Relaxed surfaces of Y4Ga2O (P21/m)

Miller indices refer to the conventional cell with roughly a = 6.4 Å, b = 6.8 Å, c = 8.4 Å, beta = 109.1°. A slab's termination, or an adsorbate's site, needn't be the most stable one. Unless it was free, the lattice is the bulk crystal's, which may come from another functional.

A (010) slab (8 Ga, 4 O and 16 Y atoms, net moment 0.9 μB), relaxed in r2SCAN:
28
Lattice="6.3985 0 0 2.7333 7.9171 0 0 0 28.7319" pbc="T T F"
Y 3.48 2.402 7.917
O 5.102 1.733 9.134
Ga 2.016 0.379 9.325
Y 8.253 7.458 9.373
Ga 2.83 4.625 9.626
Y 6.935 2.837 9.701
Y 5.245 5.906 10.885
Y 3.837 2.065 11.09
Ga 6.065 3.383 12.637
Y 2.167 5.061 12.642
O 3.965 6.348 12.621
Y 0.837 0.592 12.727
Ga 7.116 7.635 12.699
Y 5.305 5.803 14.26
Y 3.827 2.114 14.472
Ga 2.016 0.282 16.033
Y 8.294 7.325 16.004
O 5.167 1.569 16.111
Y 6.965 2.856 16.09
Ga 3.066 4.534 16.095
Y 5.295 5.852 17.642
Y 3.887 2.011 17.847
Y 2.197 5.08 19.031
Ga 6.302 3.292 19.106
Y 0.879 0.459 19.359
Ga 7.116 7.538 19.407
O 4.03 6.184 19.598
Y 5.652 5.515 20.815
